Relaxed structures from a DFT study of interstitial F in amorphous In-Zn oxide (In:Zn = 5:1)

They can include metastable forms and reference structures, such as a clean host or a free molecule. Learned potentials proposed many of the starting structures, and made any amorphous part.

A periodic cell (FIn60O102Zn12, charge -1), relaxed in r2SCAN:
175
Lattice="13.3101 0 0 0 13.3101 0 0 0 13.3101" pbc="T T T"
O 12.565 5.456 0.009
O 4.303 7.202 0.028
O 1.899 4.693 0.057
O 12.112 12.634 0.091
In 2.62 8.755 0.207
In 12.723 10.409 0.287
O 6.622 0.367 0.495
In 5.618 2.273 0.544
In 9.831 2.482 0.53
O 2.917 12.716 0.486
F 12.358 8.33 0.676
In 7.98 5.157 0.761
O 8.051 8.801 0.835
O 0.244 1.904 0.907
Zn 11.264 6.741 0.894
In 5.819 8.537 0.855
O 3.483 2.314 1.016
O 9.621 12.082 0.995
In 13.282 3.932 1.201
In 3.517 5.565 1.205
O 7.702 3.141 1.323
O 1.241 10.078 1.268
In 1.968 0.945 1.484
O 4.07 9.533 1.598
In 9.559 10.154 1.725
O 9.517 6.089 1.854
O 6.658 6.261 1.933
In 8.016 13.068 1.875
O 11.223 3.467 1.953
In 2.999 11.308 1.999
In 11.384 12.846 2.024
O 9.857 1.096 2.161
O 2.513 7.29 2.175
O 11.829 10.801 2.27
O 7.738 11.152 2.634
O 5.476 1.958 2.717
O 1.254 12.476 2.703
O 1.042 4.671 2.837
O 12.045 6.536 2.822
In 8.118 7.639 2.759
O 4.198 4.867 3.004
O 6.116 8.648 3.001
O 9.805 8.748 3.194
In 10.674 4.997 3.34
In 0.804 6.768 3.302
In 0.338 10.423 3.34
In 7.487 2.748 3.367
O 4.497 11.911 3.442
O 1.983 1.841 3.49
In 3.804 2.941 3.512
In 3.85 8.46 3.539
O 12.136 0.411 3.772
O 7.549 0.698 3.75
In 10.879 2.094 3.805
In 5.997 5.649 3.826
O 2.399 10.058 3.794
In 6.307 10.561 3.973
In 5.418 0.315 4.081
O 9.277 3.504 4.185
O 13.248 8.566 4.187
In 11.307 7.946 4.419
In 0.812 0.111 4.499
In 0.829 3.455 4.519
O 12.096 3.724 4.598
O 6.338 3.817 4.695
O 7.618 6.8 4.656
O 4.726 6.935 4.87
O 9.646 11.752 4.97
O 10.665 6.003 5.212
O 1.769 6.577 5.176
O 4.724 9.661 5.234
O 13.115 11.535 5.186
O 4.571 1.719 5.389
O 2.733 3.698 5.434
In 3.286 11.149 5.377
O 6.353 12.292 5.42
O 10.112 1.121 5.539
In 8.292 13.282 5.646
O 2.454 12.986 5.687
Zn 6.167 8.01 5.769
O 7.207 9.704 5.834
In 11.357 12.623 5.758
O 0.553 1.811 5.92
In 3.497 5.586 6.019
O 10.008 8.431 6.041
Zn 9.265 2.975 6.195
Zn 11.826 4.804 6.319
In 8.911 6.562 6.32
In 2.663 1.664 6.369
In 9.15 10.313 6.367
In 5.908 2.871 6.595
O 7.706 1.789 6.678
In 1.553 7.967 6.723
O 1.948 10.053 6.708
Zn 13.195 10.364 6.83
O 12.809 8.288 7.049
O 8.278 4.68 7.126
O 5.067 4.655 7.175
In 6.194 11.025 7.169
O 10.891 3.321 7.264
O 11.243 10.759 7.349
Zn 12.397 1.931 7.399
O 3.349 7.107 7.404
O 7.118 7.297 7.421
O 8.129 11.987 7.457
O 11.952 0.079 7.591
O 13.25 5.044 7.599
O 4.31 11.817 7.559
In 10.904 8.698 8.011
O 10.654 6.514 8.169
O 3.14 1.44 8.294
O 8.973 9.473 8.422
In 6.462 5.553 8.478
In 2.502 11.011 8.501
Zn 7.723 1.401 8.633
O 5.792 1.772 8.634
In 9.736 4.588 8.686
In 12.821 6.707 8.762
O 0.388 10.868 8.867
In 4.575 0.062 9.017
O 0.174 2.152 9.052
O 1.322 7.835 9.082
Zn 12.979 3.927 9.235
In 7.287 8.407 9.245
O 6.49 10.361 9.232
In 11.929 12.038 9.158
In 3.459 7.505 9.416
In 8.507 11.383 9.527
O 8.629 2.868 9.635
O 3.57 9.59 9.566
O 8.269 5.665 9.823
O 5.6 7.189 9.819
O 8.482 0.186 9.884
In 1.852 1.387 9.916
O 12.004 8.452 9.905
O 2.729 12.558 9.924
O 11.105 3.762 10.028
Zn 4.977 2.719 10.214
O 5.763 4.461 10.156
O 10.509 10.987 10.325
In 0.639 9.283 10.446
O 13.1 5.458 10.513
In 10.17 1.805 10.624
O 11.52 0.198 10.746
O 5.526 12.594 10.712
O 3.241 2.571 10.918
O 3.114 6.06 10.871
In 4.93 10.534 10.929
O 8.524 8.583 10.982
In 7.576 3.933 11.141
In 10.588 8.85 11.347
Zn 8.599 6.698 11.475
In 5.058 5.922 11.677
O 0.282 10.868 11.73
O 8.204 11.551 11.734
In 7.213 0.21 11.751
O 1.266 0.636 11.753
O 6.369 2.238 11.766
In 11.28 4.843 11.803
In 1.231 6.017 11.886
In 2.091 12.037 11.979
O 1.228 8.056 12.12
O 10.429 6.829 12.173
O 3.236 10.344 12.194
In 10.247 12.187 12.195
O 7.094 5.834 12.325
O 5.983 9.384 12.269
O 9.263 0.954 12.407
In 12.735 1.051 12.412
O 11.455 2.66 12.399
Zn 7.833 9.799 12.424
Zn 3.098 3.266 12.648
O 9.237 4.149 12.554
O 10.664 10.093 12.977
O 4.782 4.339 13.187

A periodic cell (FIn60O102Zn12, charge -1), relaxed in HSE06:
175
Lattice="13.3101 0 0 0 13.3101 0 0 0 13.3101" pbc="T T T"
O 12.537 5.421 0.022
O 4.322 7.233 0.048
O 1.91 4.735 0.061
O 12.08 12.649 0.099
In 2.608 8.784 0.199
In 12.701 10.41 0.307
O 6.638 0.363 0.488
In 5.62 2.25 0.54
In 9.838 2.465 0.531
O 2.868 12.687 0.482
F 12.323 8.329 0.647
In 7.988 5.129 0.768
O 8.016 8.812 0.834
O 0.311 1.935 0.855
O 3.525 2.253 0.901
Zn 11.265 6.718 0.899
In 5.79 8.615 0.851
O 9.606 12.067 1.011
In 13.294 3.934 1.205
In 3.536 5.589 1.203
O 7.694 3.125 1.331
O 1.218 10.073 1.281
In 2.007 0.963 1.477
O 4.033 9.557 1.596
In 9.508 10.149 1.718
O 9.522 6.061 1.856
In 8.006 13.062 1.878
O 11.236 3.437 1.964
O 6.69 6.203 1.971
In 2.972 11.319 2.02
In 11.361 12.831 2.03
O 9.853 1.086 2.157
O 2.52 7.285 2.211
O 11.83 10.805 2.275
O 7.714 11.157 2.648
O 5.45 1.942 2.724
In 8.094 7.616 2.739
O 1.259 12.498 2.701
O 12.049 6.523 2.83
O 1.01 4.679 2.853
O 4.202 4.858 2.99
O 6.092 8.646 2.979
O 9.775 8.73 3.156
In 10.69 4.974 3.337
In 0.804 6.77 3.328
In 0.326 10.416 3.349
In 7.482 2.738 3.363
O 4.5 11.912 3.436
O 2.032 1.87 3.466
In 3.836 8.461 3.536
In 3.85 2.962 3.59
O 7.539 0.697 3.746
O 12.134 0.406 3.758
In 10.879 2.082 3.804
In 5.987 5.646 3.842
O 2.378 10.064 3.803
In 6.287 10.56 3.976
In 5.41 0.309 4.086
O 9.278 3.485 4.172
O 13.204 8.564 4.173
In 11.272 7.936 4.376
In 0.812 0.103 4.487
In 0.842 3.433 4.499
O 12.109 3.705 4.606
O 6.32 3.801 4.677
O 7.606 6.816 4.659
O 4.721 6.927 4.88
O 9.645 11.744 5
O 10.655 6.002 5.194
O 1.781 6.612 5.192
O 4.704 9.655 5.196
O 13.117 11.544 5.188
O 4.58 1.72 5.404
In 3.273 11.135 5.381
O 6.356 12.3 5.417
O 10.113 1.103 5.529
O 2.731 3.707 5.452
O 2.478 12.986 5.637
In 8.292 13.282 5.639
Zn 6.179 8.007 5.762
O 7.182 9.723 5.85
In 11.355 12.609 5.762
O 0.579 1.791 5.888
In 3.495 5.593 6.038
O 10.01 8.432 6.026
Zn 9.278 2.971 6.193
Zn 11.827 4.809 6.321
In 8.912 6.562 6.308
In 2.666 1.643 6.361
In 9.138 10.304 6.376
In 5.917 2.874 6.598
O 7.707 1.792 6.677
O 1.957 10.05 6.733
In 1.557 7.965 6.757
Zn 13.203 10.372 6.851
O 8.309 4.692 7.124
O 12.835 8.298 7.097
O 5.103 4.665 7.167
In 6.208 11.062 7.18
O 10.901 3.321 7.269
Zn 12.41 1.914 7.399
O 3.314 7.071 7.446
O 7.134 7.294 7.429
O 11.253 10.748 7.356
O 8.138 11.994 7.452
O 11.96 0.06 7.584
O 13.241 5.084 7.61
O 4.319 11.815 7.564
In 10.907 8.692 7.998
O 10.665 6.522 8.175
O 3.12 1.399 8.278
O 8.986 9.476 8.414
In 6.476 5.564 8.493
In 2.516 10.991 8.525
Zn 7.713 1.416 8.643
O 5.774 1.77 8.628
In 9.751 4.59 8.686
In 12.826 6.725 8.79
O 0.4 10.879 8.901
In 4.567 0.059 9.015
O 0.203 2.184 9.019
O 1.331 7.856 9.133
Zn 12.982 3.948 9.229
In 7.288 8.432 9.225
O 6.52 10.381 9.227
In 11.927 12.037 9.159
In 3.479 7.522 9.434
O 3.65 9.59 9.525
In 8.514 11.396 9.524
O 8.653 2.858 9.65
O 8.278 5.631 9.821
O 5.628 7.197 9.82
O 8.45 0.181 9.888
In 1.851 1.397 9.903
O 11.985 8.462 9.916
O 2.746 12.541 9.925
O 11.11 3.779 10.039
Zn 4.973 2.738 10.213
O 5.781 4.471 10.164
O 10.502 11.007 10.319
O 13.122 5.469 10.528
In 0.603 9.282 10.476
In 10.177 1.81 10.646
O 11.512 0.205 10.738
O 5.522 12.604 10.705
O 3.217 2.603 10.881
O 3.152 6.091 10.885
In 4.923 10.565 10.924
O 8.519 8.571 10.969
In 7.585 3.921 11.143
In 10.574 8.84 11.356
Zn 8.598 6.683 11.456
In 7.215 0.208 11.745
O 1.223 0.599 11.688
In 5.084 5.929 11.694
O 8.211 11.558 11.731
O 6.374 2.239 11.771
In 11.281 4.837 11.809
O 0.272 10.85 11.766
In 1.27 6.025 11.867
In 2.072 12.033 11.969
O 1.233 8.048 12.135
O 3.204 10.333 12.143
O 10.426 6.816 12.153
In 10.238 12.188 12.195
O 7.113 5.81 12.335
O 5.965 9.451 12.281
O 9.266 0.944 12.407
In 12.735 1.042 12.419
O 11.449 2.637 12.398
Zn 7.826 9.796 12.395
Zn 3.106 3.3 12.624
O 9.239 4.123 12.564
O 10.649 10.097 12.967
O 4.776 4.37 13.184
